Relaxed surfaces of B4C (R-3m)

Miller indices refer to the conventional cell with roughly a = 5.6 Å, c = 12.1 Å. A slab's termination, or an adsorbate's site, needn't be the most stable one. Unless it was free, the lattice is the bulk crystal's, which may come from another functional.

A (10-11) slab (72 B and 18 C atoms), relaxed in r2SCAN with the first 36 atoms held:
90
Lattice="5.1748 0 0 -0.9558 9.4507 0 0 0 26.7486" pbc="T T F"
B 0.872 3.923 11.017
B 2.982 8.648 11.017
B 0.261 0.169 11.113
B 2.371 4.895 11.113
C 3.188 2.068 11.386
C 0.123 6.793 11.386
C 4.219 2.737 11.883
C 1.154 7.462 11.883
C 0.075 3.406 12.379
C 2.185 8.131 12.379
B 0.893 0.579 12.653
B 2.391 1.551 12.749
B 3.002 5.304 12.653
B 4.5 6.276 12.749
B 0.872 2.251 13.269
B 4.521 4.604 13.269
B 2.982 6.976 13.269
B 1.455 9.33 13.269
B -0.1 1.022 14.117
B 3.002 4.218 14.117
B 2.01 5.748 14.117
B -0.063 8.943 14.117
B 3.363 1.095 14.171
B 2.371 2.625 14.171
B 0.298 5.82 14.171
B -0.695 7.35 14.171
B 0.852 2.238 15.02
B 4.5 4.591 15.02
B 2.962 6.963 15.02
B 1.435 9.316 15.02
B 0.872 0.566 15.539
B 2.982 5.291 15.539
B 2.371 1.538 15.636
B 4.48 6.263 15.636
C 0.123 3.436 15.909
C 2.232 8.162 15.909
C 1.422 0.11 7.051
C 3.428 5.53 7.078
C 4.424 6.253 7.105
C 2.184 1.165 7.203
B 1.309 8.192 7.383
C 0.295 6.953 7.817
C 2.958 1.916 7.956
B 2.486 4.956 8.14
B 0.224 0.09 8.151
B 2.862 8.56 8.179
B 1.015 4.073 8.371
B 3.911 0.861 8.709
B 2.461 3.207 8.689
B 0.933 5.758 8.702
B -0.679 7.905 8.751
B 0.24 1.24 9.594
B 0.885 2.85 9.575
B -0.101 4.435 9.593
B 3.369 4.448 9.646
B 3.021 7.54 9.641
B 1.987 9.094 9.633
B 2.4 5.964 9.679
B 0.26 9.175 9.662
B 3.931 0.873 10.493
B 2.408 3.22 10.489
B 0.869 5.616 10.493
B -0.675 7.948 10.506
C 1.144 4.108 16.436
C 3.258 8.844 16.374
C 0.079 0.061 16.828
C 2.161 4.796 16.95
B 3.018 1.953 17.184
B -0.098 6.694 17.191
B 4.561 2.964 17.326
B 1.392 7.673 17.252
B -0.123 8.376 17.725
B 4.562 1.222 17.751
B 2.982 3.617 17.809
B 1.422 6.005 17.836
B 3.134 0.852 18.647
B 4.016 7.219 18.62
B 1.36 8.851 18.633
B 4.446 4.059 18.7
B -0.124 5.66 18.717
B 2.344 7.286 18.7
B 0.37 2.267 18.788
B 2.119 2.389 18.779
B 4.8 0.782 19.453
B 3.156 3.497 19.516
B -0.313 8.661 19.454
B 1.277 6.22 19.579
B 3.793 2.016 19.896
B -0.123 6.927 19.938
B 1.205 7.788 19.943

A (01-12) slab (36 B and 9 C atoms), relaxed in r2SCAN:
45
Lattice="5.1748 0 0 0 5.6325 0 0 0 23.7067" pbc="T T F"
B 2.858 2.816 6.699
B 4.219 2.023 6.939
B 4.219 3.609 6.939
C 2.032 0 7.357
B 2.765 1.377 7.604
B 2.765 4.255 7.604
C 0.94 0 7.998
B 0.127 2.816 8.055
B 1.804 2.816 8.11
B 4.307 1.352 8.531
B 4.307 4.28 8.531
C 5.099 0 8.916
B 2.803 1.918 9.33
B 2.803 3.715 9.33
B 4.315 2.816 9.541
B 0.636 0 10.377
B 2.165 0.907 10.572
B 2.165 4.725 10.572
C 5.054 2.816 11.022
B 0.673 1.409 11.422
B 0.673 4.223 11.422
B 3.163 0 11.802
B 4.879 0 11.905
C 4.021 2.816 11.853
B 2.194 1.409 12.284
B 2.194 4.223 12.284
C 2.988 2.816 12.685
B 0.702 0.907 13.134
B 0.702 4.725 13.134
B 2.231 0 13.33
B 3.728 2.816 14.166
B 0.064 1.918 14.377
B 0.064 3.715 14.377
C 2.944 0 14.791
B 3.736 1.352 15.176
B 3.736 4.28 15.176
B 1.063 2.816 15.597
C 1.927 0 15.709
B 2.741 2.816 15.652
B 0.102 1.377 16.103
B 0.102 4.255 16.103
C 0.836 0 16.35
B 3.824 2.023 16.767
B 3.824 3.609 16.767
B 0.009 2.816 17.007

A (10-11) slab (36 B and 9 C atoms), relaxed in r2SCAN with the first 18 atoms held:
45
Lattice="5.1748 0 0 -2.1095 4.7253 0 0 0 26.4749" pbc="T T F"
B -0.872 3.923 10.743
B 4.914 0.169 10.839
C 1.987 2.068 11.113
C 0.956 2.737 11.609
C -0.075 3.406 12.106
B 4.282 0.579 12.379
B 2.784 1.551 12.476
B -0.872 2.251 12.995
B 0.654 4.604 12.995
B 0.1 1.022 13.844
B 2.173 4.218 13.844
B 1.812 1.095 13.898
B 2.804 2.625 13.898
B -0.852 2.238 14.746
B 0.674 4.591 14.746
B 4.303 0.566 15.266
B 2.804 1.538 15.362
C -0.123 3.436 15.636
C 4.033 0.74 6.729
C 2.997 1.413 6.845
C 2.097 1.996 7.685
B 4.893 0.183 7.86
B -0.972 3.987 8.095
B 1.232 0.952 8.445
B 2.698 3.212 8.445
B -0.902 2.831 9.336
B 0.113 4.395 9.336
B -0.265 1.246 9.376
B 1.82 4.46 9.376
B 1.243 0.885 10.228
B 2.764 3.229 10.228
C -1.155 4.106 16.135
C 5.097 0.05 16.622
B 2.164 1.953 16.908
B 0.675 2.919 16.99
B 0.648 1.243 17.515
B 2.194 3.627 17.515
B 2.166 0.854 18.368
B 3.168 2.399 18.368
B -0.334 2.452 18.407
B 0.69 4.031 18.407
B 0.653 1.227 19.264
B 2.211 3.629 19.264
B 2.092 2 19.657
B 0.764 2.861 19.671

A (02-21) slab (60 B and 15 C atoms), relaxed in r2SCAN:
75
Lattice="5.6325 0 0 -2.8162 8.2134 0 0 0 23.6778" pbc="T T F"
B 0 1.338 6.81
B 0 4.43 6.844
B -1.36 5.43 6.829
B 1.36 5.43 6.829
B -0.835 7.143 6.834
B 0.835 7.143 6.834
C 2.816 2.34 6.92
C 2.816 3.607 6.891
C 2.816 4.95 7.2
B 0.917 0.074 7.426
B 4.716 0.074 7.426
B 1.449 1.807 7.509
B 4.183 1.807 7.509
B 0 2.879 7.492
B 0 5.933 7.697
B 2.816 4.978 8.929
B 1.429 0.852 8.979
B 4.203 0.852 8.979
B 0.915 2.571 9.04
B 4.717 2.571 9.04
B 2.816 7.97 8.997
C 0 5.947 9.352
C 0 7.25 9.522
C 2.816 0.356 9.716
B 1.912 3.708 9.837
B 3.721 3.708 9.837
B 0 1.308 9.896
B -1.416 5.415 9.928
B 1.416 5.415 9.928
B 2.816 6.499 9.885
B 2.816 0.394 11.364
B 2.816 3.389 11.393
B -1.409 4.47 11.385
B 1.409 4.47 11.385
B -1.912 6.194 11.443
B 1.912 6.194 11.443
C 0 1.359 11.561
C 0 2.658 11.839
C 0 3.957 12.117
B -0.904 7.336 12.235
B 0.904 7.336 12.235
B 1.409 0.846 12.292
B 4.223 0.846 12.292
B 2.816 1.927 12.284
B 2.816 4.922 12.314
B 1.912 1.608 13.841
B 3.721 1.608 13.841
B 0 4.008 13.782
B 0 7.031 13.793
B -1.4 8.115 13.75
B 1.4 8.115 13.75
C 2.816 4.961 13.962
C 2.816 6.28 14.155
C 2.816 7.582 14.325
B -0.915 2.746 14.638
B 0.915 2.746 14.638
B 2.816 0.338 14.749
B -1.429 4.464 14.699
B 1.429 4.464 14.699
B 0 5.56 14.681
B 2.816 7.597 15.981
B 0 2.437 16.186
B 1.449 3.509 16.169
B 4.183 3.509 16.169
B -0.917 5.243 16.252
B 0.917 5.243 16.252
C 2.816 0.366 16.478
B 0 0.886 16.833
C 2.816 1.709 16.786
C 2.816 2.976 16.758
B -1.981 6.387 16.844
B 1.981 6.387 16.844
B -1.457 8.1 16.849
B 1.457 8.1 16.849
B 0 3.979 16.868

A (0001) slab (72 B and 18 C atoms), relaxed in r2SCAN:
90
Lattice="5.6325 0 0 0 9.7558 0 0 0 25.2562" pbc="T T F"
C 0 8.486 6.923
B 2.816 0.753 7.303
B 2.013 2.141 7.321
B 3.62 2.141 7.321
B 0 5.767 7.332
B 0.875 7.254 7.363
B 4.757 7.254 7.363
C 0 9.697 7.849
C 2.816 4.97 8.081
B 1.323 0.769 8.184
B 4.309 0.769 8.184
B 2.816 3.418 8.24
B 1.503 5.76 8.257
B 4.13 5.76 8.257
B 0 8.284 8.59
B 0 4.957 8.836
B 1.362 2.485 8.877
B 4.271 2.485 8.877
B 2.816 9.752 8.863
B 1.439 7.374 9.033
B 4.193 7.374 9.033
C 0 3.333 9.258
C 2.816 8.216 9.356
B 1.898 1.117 9.905
B 3.734 1.117 9.905
B 2.816 2.687 9.928
B 0.932 5.996 9.985
B 4.701 5.996 9.985
B 0 7.516 10.096
C 0 3.288 10.589
C 2.816 8.177 10.676
B 0.915 0.513 11.22
B 4.717 0.513 11.22
B 2.816 3.827 11.237
B 1.906 5.4 11.255
B 3.726 5.4 11.255
B 0 8.696 11.308
C 0 3.245 11.919
C 2.816 8.121 12
B 0 1.627 12.269
B 1.398 4.06 12.305
B 4.235 4.06 12.305
B 2.816 6.509 12.331
B 1.42 8.936 12.341
B 4.213 8.936 12.341
B 1.42 0.82 12.915
B 4.213 0.82 12.915
B 2.816 3.247 12.925
B 1.398 5.696 12.952
B 4.235 5.696 12.952
B 0 8.129 12.987
C 2.816 1.635 13.256
C 0 6.511 13.337
B 0 1.06 13.948
B 1.906 4.355 14.001
B 3.726 4.355 14.001
B 2.816 5.928 14.019
B 0.915 9.242 14.036
B 4.717 9.242 14.036
C 2.816 1.579 14.58
C 0 6.468 14.667
B 0 2.239 15.161
B 0.932 3.76 15.271
B 4.701 3.76 15.271
B 2.816 7.068 15.328
B 1.898 8.638 15.351
B 3.734 8.638 15.351
C 2.816 1.54 15.9
C 0 6.423 15.998
B 1.439 2.381 16.223
B 4.193 2.381 16.223
B 2.816 0.004 16.393
B 0 4.798 16.42
B 1.362 7.271 16.379
B 4.271 7.271 16.379
B 0 1.472 16.666
B 1.503 3.996 16.999
B 4.13 3.996 16.999
B 2.816 6.337 17.016
B 1.323 8.986 17.073
B 4.309 8.986 17.073
C 2.816 4.786 17.175
C 0 0.059 17.408
B 0.875 2.502 17.893
B 4.757 2.502 17.893
B 0 3.989 17.925
B 2.013 7.615 17.935
B 3.62 7.615 17.935
B 2.816 9.003 17.953
C 0 1.27 18.333

A (11-20) slab (48 B and 12 C atoms), relaxed in r2SCAN:
60
Lattice="5.1748 0 0 -0.9558 7.5888 0 0 0 24.4564" pbc="T T F"
B 0.217 3.396 6.67
B 4.002 4.193 6.67
B 4.046 2.672 7.228
B 0.173 4.917 7.228
C 0 0 7.914
B 0.397 2.267 7.968
B 1.282 3.828 7.995
B 2.937 3.76 7.995
B 3.822 5.321 7.968
C 0.973 0.848 8.112
C 3.246 6.741 8.112
B 3.946 2.508 8.92
B 0.273 5.081 8.92
B 1.82 0.441 9.386
B 0.297 3.351 9.397
B 3.923 4.238 9.397
B 2.399 7.148 9.386
B 3.328 1.251 9.924
B 0.891 6.338 9.924
B 4.32 0.045 10.831
B 1.813 1.46 10.823
C 1.077 2.96 10.797
C 2.11 3.794 10.813
C 3.142 4.629 10.797
B 2.406 6.129 10.823
B -0.101 7.544 10.831
B 3.327 1.274 11.738
B 0.892 6.315 11.738
B 1.828 0.434 12.244
B 0.282 3.361 12.212
B 3.937 4.228 12.212
B 2.391 7.155 12.244
B 3.957 2.521 12.718
B 0.262 5.068 12.718
C 0 0 13.644
B 0.296 2.334 13.634
B 2.964 3.749 13.625
B 1.255 3.84 13.625
B 3.923 5.254 13.634
C 1.033 0.834 13.659
C 3.186 6.755 13.659
B 3.956 2.544 14.533
B 0.263 5.045 14.533
B 1.813 0.444 15.059
B 0.289 3.353 15.07
B 3.93 4.235 15.07
B 2.406 7.145 15.059
B 3.339 1.287 15.536
B 0.88 6.302 15.536
C 1.137 2.946 16.345
C 3.082 4.642 16.345
B 4.347 0.034 16.461
B 1.713 1.527 16.489
C 2.11 3.794 16.543
B 2.506 6.062 16.489
B -0.128 7.555 16.461
B 3.239 1.122 17.228
B 0.98 6.466 17.228
B 1.892 0.398 17.786
B 2.327 7.191 17.786

A (10-14) slab (96 B and 24 C atoms), relaxed in r2SCAN:
120
Lattice="5.6325 0 0 0 15.2976 0 0 0 23.4485" pbc="T T F"
C 1.099 14.635 7.181
B 1.351 11.285 7.368
B 0.737 12.91 7.413
B 0.228 2.023 7.608
B 4.318 3.192 7.626
B 1.588 3.298 7.585
B 1.006 4.848 7.551
B 2.813 7.434 7.599
B 5.559 10.017 7.579
B 4.647 12.673 7.618
B 2.616 15.02 7.561
C 0.086 0.481 7.704
B 4.818 4.824 7.669
C 5.619 8.575 7.807
C 2.619 10.447 7.829
B 4.099 11.108 7.758
C 2.976 2.566 7.918
B 1.882 6.148 8.125
B 3.787 6.127 8.142
B 1.303 7.9 8.312
B 4.289 7.922 8.299
B 3.623 13.792 8.266
B 4.278 0.109 8.379
B 0.106 3.5 8.353
B 2.747 8.928 8.422
B 5.592 11.425 8.423
B 1.824 13.75 8.488
B 2.862 1.135 8.577
B 1.349 0.232 8.693
C 2.575 3.485 8.901
C 3.04 11.185 8.953
B 2.798 5.728 9.651
B 1.367 6.802 9.727
B 4.227 6.815 9.736
B 1.88 8.509 9.937
B 3.7 8.535 9.932
B 2.83 13.342 9.863
B 4.236 14.389 9.854
B 3.782 0.788 10.037
B 1.414 14.433 10.042
B 5.619 3.265 10.071
C 2.795 4.138 10.139
B 0.034 11.044 10.063
B 1.996 0.84 10.171
C 2.842 11.775 10.234
C 5.612 6.289 10.487
B 2.782 7.161 10.735
C 5.599 13.949 10.668
B 4.744 1.95 10.844
B 0.918 9.666 10.769
B 4.704 9.678 10.779
B 0.971 2.002 10.893
B 4.162 3.66 10.941
B 1.448 3.723 10.994
B 1.475 11.351 11.003
B 4.212 11.379 11.032
B 2.863 14.765 10.964
B 5.614 4.719 11.07
B 0.029 12.374 11.198
C 0.023 6.998 11.61
C 5.63 14.635 11.799
B 5.624 9.259 12.212
B 0.04 1.616 12.34
B 4.205 2.612 12.416
B 2.791 6.868 12.446
B 1.441 10.254 12.378
B 4.178 10.282 12.407
B 1.491 2.675 12.469
B 4.682 4.333 12.516
B 0.909 4.385 12.565
B 0.949 11.955 12.631
B 4.735 11.967 12.641
C 0.054 7.684 12.742
B 2.871 14.472 12.675
C 0.041 0.047 12.923
B 3.657 5.495 13.239
C 2.811 9.859 13.176
C 2.858 2.197 13.27
B 0.034 3.071 13.338
B 5.619 10.59 13.347
B 1.871 5.547 13.373
B 4.239 7.2 13.368
B 2.823 8.292 13.547
B 1.953 13.098 13.478
B 3.773 13.124 13.473
B 1.417 7.244 13.555
B 1.426 14.819 13.674
B 4.286 14.831 13.683
B 2.855 0.607 13.759
C 3.079 2.851 14.509
C 2.613 10.448 14.456
B 4.304 6.104 14.717
B 2.791 5.2 14.832
B 3.83 7.884 14.922
B 1.375 6.227 15.031
B 0.061 10.209 14.987
B 2.906 12.705 14.988
B 5.547 2.836 15.057
B 2.031 7.842 15.144
B 1.365 13.711 15.111
B 4.35 13.734 15.098
B 1.866 0.208 15.268
B 3.771 0.188 15.284
C 2.678 3.77 15.492
C 3.034 11.186 15.58
C 0.034 13.058 15.603
B 0.835 1.511 15.741
C 5.567 5.854 15.705
B 1.554 10.525 15.652
B 4.065 3.037 15.825
B 1.335 3.144 15.784
B 5.425 4.312 15.802
B 3.038 6.613 15.848
B 1.006 8.96 15.792
B 0.094 11.617 15.831
B 2.84 14.199 15.811
B 4.648 1.487 15.859
B 4.916 8.723 15.997
B 4.302 10.348 16.042
C 4.554 6.998 16.229

A (21-31) slab (72 B and 18 C atoms), relaxed in r2SCAN:
90
Lattice="5.1748 0 0 1.1537 11.7264 0 0 0 24.137" pbc="T T F"
B 4.6 3.692 6.748
B 3.902 5.085 6.985
B 4.377 10.884 7
B 3.014 11.672 7.19
C 4.199 7.279 7.344
B 3.978 2.189 7.404
C 3.239 6.352 7.413
B 3.037 10.098 7.366
B 3.312 0.713 7.732
C 5.085 8.074 7.852
B 4.516 9.531 8.033
B 5.331 2.909 8.075
B 5.199 4.586 8.085
B 3.718 3.53 8.349
B 1.954 10.985 8.378
B 5.458 11.052 8.371
B 1.752 0.76 8.706
B 2.341 6.533 8.754
B 0.838 7.413 8.967
B 2.95 9.53 9.001
C 1.171 2.209 9.083
C 2.33 3.03 9.074
B 0.823 5.641 9.145
B 3.304 0.321 9.546
B 4.476 10.267 9.646
B 2.333 8.093 9.659
C 3.079 3.904 9.772
B 2.96 11.121 9.854
B 2.359 5.282 9.982
B 5.03 6.643 10.283
B 3.324 6.732 10.278
B 0.333 2.282 10.541
B 0.838 8.105 10.598
B 3.958 1.332 10.827
B 3.95 3.111 10.866
B 0.86 5.247 10.901
C 5.293 9.567 10.902
C 1.15 10.376 11.113
C 2.184 11.182 11.318
B 2.348 7.712 11.45
B 5.441 3.784 11.534
B 2.365 5.953 11.566
B 0.297 0.921 11.655
B 0.844 6.788 11.763
B 2.961 2.278 12.072
B 1.258 2.384 12.065
B 4.529 9.6 12.374
B 3.922 3.74 12.482
B 3.953 0.878 12.603
B 3.008 10.435 12.571
B 3.024 8.675 12.687
C 3.188 5.206 12.819
C 4.223 6.011 13.024
C 5.255 6.821 13.235
B 4.513 11.141 13.236
B 0.269 1.551 13.271
B 5.436 3.329 13.31
B 4.534 8.282 13.539
B 3.886 2.379 13.596
B 2.049 9.656 13.859
B 5.517 9.745 13.854
B 3.014 11.106 14.155
B 2.413 5.267 14.283
C 1.14 0.757 14.365
B 0.897 6.121 14.491
B 3.04 8.294 14.478
B 0.916 4.34 14.591
B 4.55 10.747 14.992
C 1.889 1.631 15.062
C 3.048 2.453 15.054
B 2.423 6.858 15.135
B 4.535 8.975 15.17
B 2.467 3.901 15.431
B 3.032 9.855 15.383
B 0.501 1.131 15.788
B 5.09 5.336 15.766
B 3.419 5.403 15.759
B 4.195 0.075 16.052
B 4.062 1.752 16.062
B 0.856 6.857 16.104
C 5.463 8.314 16.285
B 0.907 3.948 16.405
B 5.416 2.472 16.733
C 2.134 10.036 16.724
B 2.336 6.29 16.771
C 1.173 9.109 16.793
B 2.358 4.716 16.947
B 0.995 5.503 17.137
B 1.471 11.302 17.152
B 4.794 0.969 17.389
